Relaxed structures from a DFT study of an O vacancy near the interface of Al2O3 on GaN(0001)

They can include metastable forms and reference structures, such as a clean host or a free molecule. Learned potentials proposed many of the starting structures, and made any amorphous part.

A periodic cell (Al52Ga75H4N75O78, charge +1, net moment 1 μB), relaxed in r2SCAN:
284
Lattice="11.4785 0 0 -0.4415 11.47 0 -0.3313 -0.3754 23.6772" pbc="T T T"
N 3.459 0.918 0.007
N 7.892 5.525 0.018
N 8.747 2.464 0.119
N 2.543 4.02 0.076
N 10.104 7.889 0.125
N 6.989 8.552 0.115
N 6.556 0.178 0.215
N 0.354 1.708 0.219
N 10.972 4.759 0.182
N 4.767 6.28 0.167
N 3.894 9.37 0.155
N 0.86 10.16 0.169
N 1.703 7.074 0.265
N 9.198 10.912 0.292
Ga 5.199 1.512 0.695
Ga 2.173 2.217 0.736
Ga 7.382 3.765 0.692
Ga 10.475 3.002 0.822
Ga 4.33 4.483 0.76
Ga 1.245 5.254 0.83
Ga 9.62 6.071 0.755
Ga 6.575 6.763 0.775
Ga 3.492 7.58 0.833
Ga 0.356 8.374 0.829
Ga 8.736 9.079 0.832
Ga 5.686 9.826 0.795
Ga 2.614 10.667 0.828
Ga 8.312 0.731 0.859
Ga 10.981 11.38 0.876
N 5.202 1.459 2.669
N 2.123 2.213 2.693
N 7.409 3.745 2.674
N 4.317 4.499 2.712
N 9.627 6.047 2.714
N 6.54 6.797 2.721
N 5.659 9.859 2.732
N 8.295 0.697 2.777
N 10.504 2.976 2.753
N 1.241 5.272 2.757
N 3.449 7.575 2.758
N 0.361 8.343 2.76
N 8.741 9.095 2.765
N 2.573 10.639 2.756
N 10.963 11.393 2.789
Ga 5.654 3.231 3.344
Ga 6.515 0.186 3.368
Ga 3.451 0.959 3.373
Ga 0.365 1.715 3.397
Ga 8.726 2.488 3.387
Ga 2.561 3.988 3.38
Ga 10.942 4.769 3.382
Ga 7.861 5.518 3.352
Ga 4.774 6.281 3.363
Ga 1.68 7.057 3.398
Ga 10.068 7.819 3.393
Ga 6.974 8.58 3.387
Ga 3.895 9.359 3.394
Ga 0.811 10.118 3.417
Ga 9.18 10.884 3.404
N 6.516 0.179 5.316
N 3.428 0.941 5.324
N 0.349 1.697 5.343
N 8.733 2.469 5.337
N 5.643 3.226 5.299
N 2.542 3.985 5.332
N 10.938 4.755 5.335
N 7.85 5.52 5.305
N 4.758 6.289 5.313
N 1.664 7.045 5.342
N 10.061 7.812 5.339
N 6.967 8.593 5.332
N 3.874 9.354 5.336
N 9.178 10.88 5.348
N 0.787 10.104 5.354
Ga 4.316 4.5 5.935
Ga 6.529 6.801 5.94
Ga 11.387 -0.088 5.991
Ga 8.281 0.679 5.969
Ga 5.192 1.448 5.958
Ga 2.106 2.204 5.991
Ga 10.502 2.968 5.978
Ga 7.402 3.741 5.954
Ga 1.22 5.263 5.983
Ga 9.608 6.027 5.963
Ga 3.43 7.565 5.957
Ga 0.345 8.32 5.989
Ga 8.74 9.093 5.974
Ga 5.638 9.87 5.968
Ga 2.547 10.627 5.98
N -0.089 -0.107 7.946
N 8.274 0.665 7.926
N 5.169 1.443 7.907
N 10.501 2.948 7.94
N 7.393 3.733 7.907
N 4.304 4.503 7.883
N 9.592 6.015 7.915
N 6.523 6.816 7.888
N 3.409 7.566 7.906
N 0.338 8.304 7.944
N 8.746 9.09 7.925
N 5.619 9.882 7.919
N 2.522 10.617 7.929
N 2.089 2.192 7.953
N 1.203 5.254 7.956
Ga 8.72 2.449 8.535
Ga 5.618 3.222 8.515
Ga 2.554 3.979 8.538
Ga 7.819 5.524 8.535
Ga 4.752 6.297 8.481
Ga 6.96 8.614 8.513
Ga 3.851 9.352 8.542
Ga 6.498 0.199 8.576
Ga 3.419 0.913 8.575
Ga 0.328 1.658 8.607
Ga 10.895 4.742 8.565
Ga 1.662 7.042 8.578
Ga 10.051 7.788 8.562
Ga 0.777 10.075 8.607
Ga 9.179 10.879 8.572
N 4.749 6.313 10.408
N 6.459 0.25 10.544
N 3.39 0.89 10.539
N 8.715 2.447 10.481
N 5.6 3.231 10.46
N 2.573 3.968 10.509
N 7.773 5.523 10.499
N 10.044 7.755 10.518
N 6.959 8.662 10.454
N 3.833 9.355 10.488
N 9.194 10.887 10.525
N 0.313 1.615 10.607
N 10.853 4.731 10.552
N 1.671 7.001 10.579
N 0.777 10.003 10.579
Ga 7.369 3.711 11.037
Ga 1.192 5.193 11.027
Ga 6.476 6.862 11.046
Ga 2.098 2.18 11.111
Ga 10.454 2.914 11.115
Ga 4.349 4.554 11.053
Ga 3.459 7.572 11.089
Ga 8.749 9.108 11.054
Ga 5.601 9.917 11.077
Ga 8.263 0.666 11.181
Ga 5.099 1.511 11.197
Ga 9.505 6.018 11.189
Ga 0.313 8.218 11.233
Ga 2.513 10.58 11.205
Ga -0.531 11.253 11.289
H 8.327 0.646 12.72
O 6.494 7.378 12.826
O 7.3 3.337 12.874
O 4.775 4.788 12.9
O 1.026 4.947 12.887
O 3.822 7.491 12.91
O 9.018 8.98 12.9
O 5.269 10.001 12.897
O 4.646 1.99 13.022
O 1.869 2.332 12.958
O 8.944 6.158 13.035
O 10.415 2.94 13.093
O 0.164 7.806 13.146
O -0.281 10.658 13.108
O 2.513 10.766 13.1
Al 8.052 7.704 13.593
Al 5.607 3.345 13.738
Al 0.603 3.387 13.706
Al 5.218 8.387 13.79
Al 8.739 2.861 13.861
Al 4 6.037 13.914
Al 0.798 6.345 13.936
Al 10.526 9.167 14.017
Al 4.1 10.896 13.987
Al 3.033 2.298 14.324
Al 1.114 11.012 14.316
Al 9.301 5.721 14.706
O 8.669 1.328 14.786
O 2.392 6.188 14.768
O 6.904 8.621 14.836
O 5.565 0.45 15.011
O 4.135 3.624 14.983
O -0.382 5.427 14.966
O 9.548 7.601 15.022
O 4.202 9.405 15.002
O 8.949 4.051 15.121
O 5.037 6.814 15.095
O 0.478 0.702 15.183
O 3.132 0.673 15.176
O 6.642 2.976 15.221
O 9.403 10.224 15.219
Al 10.193 0.477 15.331
O 1.446 3.065 15.258
O 0.652 9.483 15.268
Al 7.023 1.187 15.592
O 7.577 5.977 15.695
Al 7.87 9.688 15.895
Al 6.453 7.318 16.112
Al 7.436 4.237 16.235
Al 4.503 0.841 16.498
Al 2.48 6.521 16.49
Al 0.709 2.013 16.568
O 7.214 11.117 16.565
Al 4.325 3.959 16.708
Al -0.216 5.274 16.736
Al 4.07 9.188 16.694
O 10.407 1.5 16.757
Al 9.454 7.675 16.794
O 0.757 6.744 16.89
Al 0.846 8.743 16.879
O 2.633 8.221 16.968
O 7.883 8.334 17.078
O 6.128 1.461 17.218
O 3.794 2.366 17.268
O 5.919 4.529 17.351
O 3.201 5.218 17.422
O 9.727 6.043 17.382
O 5.326 8.075 17.357
O 0.093 3.697 17.463
O 10.602 8.816 17.453
O 3.959 10.767 17.507
O 8.519 3.741 17.664
Al 9.546 2.374 17.942
Al 7.118 0.377 18.081
O 1.487 1.42 18.135
O 1.269 9.638 18.637
O 8.495 1.174 18.715
Al 9.019 5.066 18.723
Al 3.306 2.325 18.962
Al 5.131 7.698 19.071
Al 10.288 9.416 19.09
Al 1.546 -0.006 19.234
Al 5.889 4.645 19.188
Al 0.343 3.424 19.332
O 2.148 3.687 19.343
O 8.691 10.178 19.308
O 5.928 10.825 19.3
O 10.534 2.228 19.421
Al 2.999 5.283 19.38
O 4.675 6.039 19.387
O 3.808 8.853 19.448
Al 4.134 10.705 19.409
O -0.617 11.081 19.351
O 10.671 4.943 19.473
O 1.695 6.664 19.508
O 3.379 0.593 19.564
O 4.786 3.311 19.647
Al 2.102 8.417 19.594
Al 9.846 0.538 19.692
O 7.552 5.171 19.681
O 10.445 7.834 19.916
O 6.555 8.121 19.935
Al 7.158 9.723 19.889
Al -0.021 6.425 20.014
O 1.593 -0.118 21.195
O 6.746 2.113 21.303
O 0.556 3.564 21.281
O 3.07 5.142 21.286
O 3.942 10.633 21.331
O 9.333 0.675 21.406
O 1.863 8.74 21.354
O 3.448 2.309 21.539
O 5.835 4.809 21.502
Al 5.268 2.973 21.587
O 8.991 3.856 21.577
O 8.137 6.929 21.64
O 7.387 9.737 21.636
Al 7.647 5.154 21.7
O -0.496 6.172 21.7
O 4.817 7.666 21.697
O 10.272 9.468 21.717
Al 3.2 0.519 21.752
Al 8.342 2.15 21.924
Al 2.252 3.643 21.877
Al 9.817 7.579 21.889
Al 6.708 8.061 21.883
Al 10.651 4.418 22.015
Al 4.498 5.915 22
Al 3.606 9.001 21.991
Al 0.547 9.875 22.004
Al 8.873 10.528 22.165
H 6.263 -0.206 22.872
H -0.006 1.314 22.875
H 1.339 6.689 22.923
N 5.29 2.893 23.638

A periodic cell (Al52Ga75H4N75O78, charge +2), relaxed in r2SCAN:
284
Lattice="11.4785 0 0 -0.4415 11.47 0 -0.3313 -0.3754 23.6772" pbc="T T T"
N 3.457 0.911 0.009
N 7.909 5.516 0.046
N 8.764 2.456 0.141
N 2.555 4 0.055
N 10.988 4.758 0.124
N 6.987 8.545 0.12
N 3.888 9.364 0.131
N 6.558 0.171 0.217
N 0.357 1.692 0.218
N 4.775 6.276 0.189
N 0.836 10.141 0.163
N 1.703 7.07 0.268
N 10.092 7.85 0.288
N 9.191 10.883 0.282
Ga 5.201 1.499 0.697
Ga 2.173 2.21 0.733
Ga 7.39 3.752 0.702
Ga 10.496 3.005 0.809
Ga 4.33 4.476 0.761
Ga 1.253 5.239 0.804
Ga 9.629 6.01 0.806
Ga 6.583 6.755 0.789
Ga 3.498 7.58 0.83
Ga 5.671 9.819 0.786
Ga 2.603 10.652 0.81
Ga 8.317 0.718 0.857
Ga 0.376 8.368 0.879
Ga 8.706 9.079 0.884
Ga 10.97 11.368 0.873
N 5.201 1.452 2.67
N 2.123 2.208 2.69
N 10.511 2.975 2.745
N 7.409 3.738 2.681
N 4.316 4.493 2.713
N 1.243 5.265 2.742
N 9.632 6.022 2.75
N 6.545 6.791 2.734
N 5.653 9.854 2.728
N 2.567 10.632 2.745
N 8.296 0.69 2.777
N 3.449 7.571 2.758
N 0.368 8.338 2.795
N 8.732 9.093 2.802
N 10.958 11.385 2.787
Ga 5.651 3.224 3.345
Ga 6.515 0.18 3.365
Ga 3.449 0.951 3.368
Ga 0.364 1.709 3.393
Ga 8.732 2.483 3.381
Ga 2.56 3.983 3.376
Ga 10.956 4.756 3.397
Ga 7.857 5.507 3.368
Ga 4.772 6.276 3.362
Ga 1.686 7.044 3.406
Ga 10.066 7.809 3.403
Ga 6.961 8.576 3.402
Ga 3.889 9.356 3.392
Ga 0.811 10.12 3.426
Ga 9.179 10.884 3.418
N 6.511 0.179 5.313
N 3.423 0.939 5.318
N 0.346 1.696 5.339
N 8.731 2.468 5.332
N 5.638 3.225 5.298
N 2.538 3.984 5.329
N 10.94 4.751 5.345
N 7.845 5.518 5.315
N 4.753 6.288 5.312
N 1.663 7.04 5.347
N 10.058 7.81 5.347
N 6.959 8.592 5.343
N 3.867 9.354 5.334
N 0.784 10.106 5.359
N 9.176 10.882 5.357
Ga 4.311 4.5 5.934
Ga 6.523 6.799 5.946
Ga 11.385 -0.087 5.996
Ga 8.276 0.681 5.968
Ga 5.187 1.448 5.955
Ga 2.103 2.204 5.988
Ga 10.499 2.965 5.98
Ga 7.398 3.737 5.955
Ga 1.221 5.261 5.991
Ga 9.606 6.024 5.966
Ga 3.427 7.565 5.959
Ga 0.343 8.319 5.991
Ga 8.735 9.092 5.976
Ga 5.63 9.873 5.97
Ga 2.544 10.628 5.982
N -0.092 -0.103 7.947
N 8.268 0.669 7.921
N 5.161 1.448 7.901
N 2.083 2.197 7.95
N 10.494 2.95 7.939
N 7.386 3.734 7.904
N 4.295 4.508 7.88
N 9.587 6.018 7.915
N 6.516 6.817 7.89
N 3.405 7.57 7.908
N 0.335 8.308 7.944
N 8.742 9.093 7.924
N 5.612 9.886 7.917
N 2.516 10.621 7.928
N 1.198 5.257 7.96
Ga 8.712 2.452 8.535
Ga 5.609 3.228 8.514
Ga 2.549 3.983 8.542
Ga 7.814 5.526 8.533
Ga 4.746 6.299 8.486
Ga 6.955 8.617 8.509
Ga 3.844 9.358 8.544
Ga 6.49 0.205 8.572
Ga 3.412 0.919 8.573
Ga 0.322 1.664 8.606
Ga 10.888 4.745 8.565
Ga 1.657 7.047 8.58
Ga 10.047 7.791 8.561
Ga 0.772 10.08 8.61
Ga 9.173 10.884 8.568
N 4.743 6.319 10.412
N 6.955 8.668 10.445
N 6.449 0.26 10.534
N 3.378 0.901 10.532
N 8.702 2.455 10.478
N 5.586 3.244 10.455
N 2.561 3.978 10.512
N 10.844 4.738 10.546
N 7.767 5.528 10.493
N 10.038 7.761 10.513
N 3.824 9.367 10.488
N 9.187 10.898 10.517
N 0.303 1.63 10.601
N 1.664 7.011 10.577
N 0.771 10.014 10.581
Ga 7.355 3.719 11.035
Ga 1.18 5.204 11.029
Ga 6.473 6.869 11.043
Ga 8.744 9.119 11.047
Ga 2.089 2.189 11.115
Ga 10.438 2.923 11.113
Ga 4.337 4.561 11.065
Ga 3.454 7.582 11.088
Ga 5.599 9.925 11.064
Ga 8.252 0.673 11.178
Ga 5.088 1.522 11.192
Ga 9.497 6.025 11.186
Ga 0.305 8.227 11.233
Ga 2.506 10.595 11.212
Ga -0.54 11.272 11.282
H 8.313 0.643 12.715
O 6.507 7.381 12.818
O 7.272 3.355 12.868
O 4.725 4.789 12.921
O 0.991 4.971 12.885
O 3.822 7.513 12.905
O 9.024 9 12.888
O 5.289 10.006 12.884
O 4.628 2 13.001
O 1.839 2.342 12.957
O 8.95 6.164 13.027
O 10.384 2.959 13.085
O 0.158 7.831 13.14
O -0.283 10.72 13.099
O 2.521 10.811 13.108
Al 8.065 7.72 13.591
Al 5.575 3.345 13.744
Al 0.571 3.409 13.694
Al 5.236 8.389 13.785
Al 8.703 2.883 13.863
Al 3.979 6.069 13.918
Al 0.777 6.366 13.944
Al 10.531 9.221 14.004
Al 4.122 10.885 13.964
Al 2.985 2.315 14.342
Al 1.107 11.08 14.328
Al 9.288 5.733 14.706
O 8.625 1.339 14.765
O 2.374 6.198 14.769
O 6.898 8.625 14.825
O 5.504 0.49 15.006
O 4.119 3.579 15.014
O -0.4 5.465 14.987
O 9.515 7.617 15.008
O 4.227 9.416 14.987
O 8.934 4.067 15.125
O 5.036 6.828 15.086
O 0.433 0.739 15.213
O 3.052 0.715 15.224
O 6.633 2.993 15.213
O 1.409 3.099 15.244
O 0.635 9.531 15.222
O 9.379 10.259 15.194
Al 10.148 0.514 15.333
Al 6.983 1.202 15.582
O 7.569 5.993 15.715
Al 7.856 9.703 15.871
Al 6.438 7.334 16.124
Al 7.419 4.253 16.235
Al 4.456 0.863 16.511
Al 2.461 6.537 16.498
O 7.167 11.121 16.532
Al 0.637 2.086 16.557
O 10.331 1.58 16.74
Al 4.292 3.949 16.732
Al 4.064 9.192 16.677
Al -0.226 5.328 16.764
Al 9.43 7.702 16.777
Al 0.854 8.813 16.833
O 0.745 6.789 16.907
O 2.616 8.248 16.893
O 7.861 8.365 17.075
O 6.106 1.475 17.215
O 5.903 4.524 17.35
O 3.771 2.368 17.363
O 3.197 5.232 17.419
O 9.713 6.089 17.422
O 5.293 8.071 17.375
O 10.577 8.882 17.363
O 0.134 3.76 17.46
O 3.967 10.769 17.489
O 8.485 3.753 17.68
Al 9.432 2.341 17.975
Al 7.048 0.335 18.059
O 1.275 1.576 18.246
O 1.335 9.804 18.494
O 8.451 1.077 18.727
Al 9.047 5.054 18.746
Al 10.411 9.481 19.007
Al 3.51 2.363 19.122
Al 5.048 7.701 19.095
Al 1.549 0.059 19.207
Al 0.476 3.202 19.213
Al 5.943 4.666 19.171
O 5.901 10.748 19.27
O 10.435 2.268 19.435
O 2.267 3.659 19.398
Al 3.024 5.294 19.39
O 4.705 6.005 19.399
O 8.759 10.068 19.359
Al 4.077 10.643 19.385
O -0.611 11.136 19.373
O 3.353 0.59 19.514
O 10.665 4.987 19.512
O 1.791 6.594 19.526
O 3.675 8.813 19.466
Al 1.84 8.431 19.591
Al 9.833 0.538 19.718
O 4.961 3.278 19.712
O 7.581 5.185 19.709
O -0.184 8.121 19.734
Al 7.168 9.669 19.848
O 6.515 8.086 19.933
Al 0.07 6.424 20.004
O 1.577 -0.154 21.205
O 0.578 3.533 21.242
O 3.112 5.117 21.318
O 3.924 10.628 21.311
O 9.354 0.634 21.435
O 6.773 2.05 21.365
O 1.851 8.728 21.391
O 3.479 2.274 21.485
Al 5.331 2.965 21.622
O 8.985 3.841 21.588
O 5.87 4.81 21.567
O 7.338 9.732 21.614
Al 7.662 5.149 21.719
O 10.911 6.248 21.66
O 8.145 6.943 21.67
O 4.813 7.651 21.706
O 10.21 9.305 21.742
Al 3.185 0.486 21.763
Al 2.271 3.622 21.839
Al 10.66 4.418 21.92
Al 6.677 8.062 21.875
Al 3.582 8.981 21.942
Al 8.372 2.127 21.951
Al 4.517 5.902 22.022
Al 0.513 9.809 21.987
Al 9.763 7.533 22.146
Al 8.844 10.464 22.147
H 6.267 -0.206 22.873
H 0.001 1.295 22.875
H 1.343 6.719 22.927
N 5.295 2.883 23.653

A periodic cell (Al52Ga75H4N75O78, charge +2), relaxed in r2SCAN:
284
Lattice="11.4785 0 0 -0.4415 11.47 0 -0.3313 -0.3754 23.6772" pbc="T T T"
N 3.447 0.911 0.009
N 2.545 4.004 0.047
N 7.914 5.496 0.033
N 8.774 2.469 0.128
N 10.98 4.76 0.147
N 6.979 8.545 0.116
N 3.879 9.372 0.135
N 6.554 0.173 0.212
N 0.354 1.694 0.217
N 4.754 6.286 0.208
N 0.827 10.142 0.165
N 1.693 7.073 0.264
N 10.086 7.847 0.264
N 9.186 10.891 0.263
Ga 5.191 1.493 0.703
Ga 2.171 2.213 0.735
Ga 7.378 3.744 0.708
Ga 10.502 2.999 0.826
Ga 4.322 4.476 0.761
Ga 1.263 5.244 0.82
Ga 9.621 6.02 0.813
Ga 6.571 6.754 0.783
Ga 3.484 7.593 0.844
Ga 5.664 9.819 0.789
Ga 2.594 10.656 0.815
Ga 8.315 0.718 0.851
Ga 0.364 8.369 0.875
Ga 8.702 9.082 0.871
Ga 10.964 11.369 0.871
N 5.199 1.449 2.67
N 2.12 2.21 2.689
N 7.408 3.736 2.678
N 4.314 4.491 2.712
N 1.241 5.267 2.747
N 9.627 6.024 2.748
N 6.546 6.788 2.726
N 5.652 9.854 2.728
N 2.562 10.634 2.746
N 8.295 0.693 2.768
N 10.509 2.975 2.75
N 3.443 7.575 2.766
N 0.361 8.338 2.789
N 8.731 9.095 2.789
N 10.954 11.387 2.783
Ga 5.649 3.223 3.348
Ga 6.514 0.18 3.368
Ga 3.446 0.952 3.372
Ga 0.364 1.708 3.398
Ga 8.729 2.482 3.39
Ga 2.559 3.982 3.383
Ga 10.953 4.758 3.404
Ga 7.854 5.505 3.373
Ga 4.771 6.277 3.362
Ga 1.681 7.048 3.413
Ga 10.062 7.812 3.406
Ga 6.961 8.575 3.4
Ga 3.887 9.361 3.397
Ga 0.806 10.12 3.426
Ga 9.175 10.884 3.418
N 6.515 0.18 5.311
N 3.425 0.941 5.317
N 0.345 1.696 5.338
N 8.733 2.468 5.334
N 5.643 3.225 5.297
N 2.539 3.985 5.33
N 10.94 4.751 5.344
N 7.847 5.515 5.314
N 4.758 6.289 5.308
N 1.662 7.042 5.349
N 10.056 7.809 5.344
N 6.96 8.59 5.338
N 3.869 9.357 5.334
N 0.783 10.107 5.356
N 9.174 10.881 5.354
Ga 4.316 4.5 5.935
Ga 11.383 -0.086 5.999
Ga 8.278 0.681 5.976
Ga 5.189 1.448 5.959
Ga 2.103 2.202 5.991
Ga 10.5 2.966 5.989
Ga 7.401 3.737 5.966
Ga 1.22 5.261 5.997
Ga 9.607 6.024 5.973
Ga 6.526 6.796 5.952
Ga 3.431 7.565 5.958
Ga 0.341 8.32 5.994
Ga 8.736 9.091 5.982
Ga 5.634 9.873 5.971
Ga 2.543 10.629 5.983
N -0.092 -0.102 7.946
N 8.273 0.67 7.924
N 5.166 1.45 7.902
N 2.084 2.195 7.945
N 10.498 2.951 7.942
N 7.396 3.735 7.913
N 4.306 4.507 7.873
N 9.592 6.014 7.916
N 6.526 6.812 7.893
N 3.415 7.57 7.901
N 0.334 8.308 7.941
N 8.746 9.088 7.925
N 5.619 9.888 7.913
N 2.52 10.623 7.925
N 1.202 5.256 7.959
Ga 5.619 3.229 8.521
Ga 2.56 3.979 8.533
Ga 4.753 6.296 8.488
Ga 6.957 8.615 8.514
Ga 3.85 9.36 8.539
Ga 6.495 0.207 8.576
Ga 3.415 0.922 8.577
Ga 0.324 1.664 8.615
Ga 8.721 2.45 8.554
Ga 10.89 4.744 8.579
Ga 7.826 5.526 8.556
Ga 1.664 7.051 8.57
Ga 10.049 7.783 8.574
Ga 0.774 10.081 8.607
Ga 9.175 10.88 8.575
N 4.751 6.315 10.41
N 6.952 8.664 10.444
N 6.454 0.263 10.534
N 3.381 0.909 10.532
N 8.716 2.451 10.495
N 5.603 3.247 10.459
N 2.581 3.973 10.488
N 7.788 5.529 10.516
N 10.041 7.746 10.522
N 3.832 9.372 10.478
N 9.187 10.887 10.518
N 0.305 1.626 10.603
N 10.857 4.737 10.556
N 1.678 7.021 10.553
N 0.775 10.015 10.572
Ga 1.205 5.208 10.991
Ga 2.088 2.199 11.123
Ga 10.453 2.924 11.144
Ga 7.371 3.719 11.055
Ga 4.346 4.558 11.071
Ga 6.48 6.863 11.051
Ga 3.465 7.587 11.076
Ga 8.741 9.106 11.053
Ga 5.604 9.927 11.062
Ga 8.258 0.667 11.191
Ga 5.094 1.528 11.193
Ga 0.312 8.226 11.219
Ga 2.512 10.598 11.196
Ga 9.514 6.013 11.255
Ga -0.54 11.265 11.277
H 8.31 0.603 12.727
O 1.107 5.005 12.832
O 6.519 7.355 12.826
O 1.831 2.39 12.949
O 7.293 3.36 12.886
O 4.744 4.796 12.925
O 3.842 7.532 12.889
O 9.004 8.956 12.878
O 5.295 10.016 12.88
O 4.636 2.022 12.995
O 10.402 3 13.106
O 8.999 6.093 13.115
O 0.181 7.832 13.117
O -0.3 10.698 13.091
O 2.523 10.809 13.09
Al 8.089 7.642 13.612
Al 0.584 3.519 13.73
Al 5.601 3.358 13.766
Al 5.257 8.403 13.784
Al 8.722 2.939 13.907
Al 4.003 6.089 13.9
Al 0.832 6.376 13.899
Al 10.51 9.18 13.993
Al 4.122 10.901 13.957
Al 2.998 2.318 14.311
Al 1.114 11.047 14.297
O 8.659 1.359 14.774
O 2.41 6.215 14.752
O 6.902 8.614 14.816
O -0.274 5.337 14.876
Al 9.365 5.74 14.888
O 5.515 0.516 14.976
O 4.153 3.56 15.018
O 9.555 7.674 14.972
O 4.231 9.436 14.983
O 5.008 6.861 15.103
Al 10.203 0.503 15.248
O 0.487 0.741 15.167
O 3.082 0.71 15.204
O 6.679 3.015 15.235
O 1.478 3.094 15.235
O 8.984 4.044 15.227
O 0.646 9.513 15.207
O 9.392 10.266 15.17
Al 6.995 1.214 15.552
O 7.509 5.989 15.643
Al 7.879 9.685 15.842
Al 6.439 7.336 16.117
Al 7.46 4.29 16.302
Al 4.46 0.877 16.485
Al 0.692 2.082 16.527
Al 2.5 6.548 16.477
O 7.129 11.086 16.477
O 10.41 1.493 16.712
Al 4.297 3.949 16.727
Al -0.183 5.284 16.692
Al 4.072 9.204 16.669
Al 9.453 7.667 16.757
Al 0.852 8.768 16.8
O 0.778 6.772 16.86
O 2.623 8.263 16.912
O 9.731 5.985 16.957
O 7.885 8.353 17.06
O 6.101 1.471 17.197
O 3.756 2.369 17.367
O 0.199 3.721 17.384
O 5.9 4.529 17.362
O 3.208 5.239 17.418
O 5.3 8.088 17.381
O 10.59 8.859 17.358
O 3.976 10.783 17.49
Al 9.364 2.255 17.779
O 8.441 3.695 17.794
Al 6.999 0.271 17.998
O 1.24 1.61 18.306
O 1.292 9.819 18.529
O 8.435 1.007 18.621
Al 10.443 9.509 18.979
Al 3.48 2.372 19.12
Al 0.456 3.244 19.138
Al 5.035 7.701 19.089
Al 1.532 0.075 19.238
Al 5.926 4.645 19.161
O 5.898 10.727 19.268
O -0.205 -0.269 19.353
O 10.232 2.458 19.358
O 2.248 3.683 19.409
Al 9.088 4.215 19.425
O 10.727 4.967 19.394
Al 3.009 5.313 19.38
O 4.701 6.004 19.411
O 8.769 10.064 19.365
Al 4.065 10.645 19.383
O 3.338 0.596 19.523
O 1.769 6.609 19.504
O 3.663 8.818 19.472
Al 1.827 8.437 19.595
Al 9.758 0.519 19.669
O 4.932 3.281 19.727
O -0.211 8.13 19.743
O 7.54 4.991 19.849
Al 7.173 9.642 19.825
Al 0.032 6.425 19.937
O 6.502 8.068 19.937
O 1.556 -0.153 21.209
O 0.555 3.491 21.249
O 6.808 2.156 21.344
O 3.06 5.147 21.323
O 3.916 10.639 21.314
O 9.336 0.644 21.396
O 9.079 3.846 21.422
O 1.842 8.731 21.397
O 3.467 2.279 21.495
Al 5.311 2.992 21.629
O 5.792 4.825 21.647
O 10.881 6.225 21.608
O 7.333 9.732 21.597
Al 7.579 5.167 21.742
O 8.113 6.938 21.671
O 4.791 7.664 21.714
O 10.202 9.305 21.743
Al 3.171 0.491 21.762
Al 2.256 3.623 21.821
Al 6.655 8.068 21.871
Al 3.569 8.993 21.945
Al 8.386 2.113 21.957
Al 10.728 4.433 21.984
Al 4.459 5.925 22.042
Al 0.502 9.803 21.992
Al 9.745 7.524 22.117
Al 8.84 10.461 22.126
H 6.254 -0.219 22.868
H 0.004 1.303 22.873
H 1.349 6.721 22.923
N 5.289 2.872 23.658
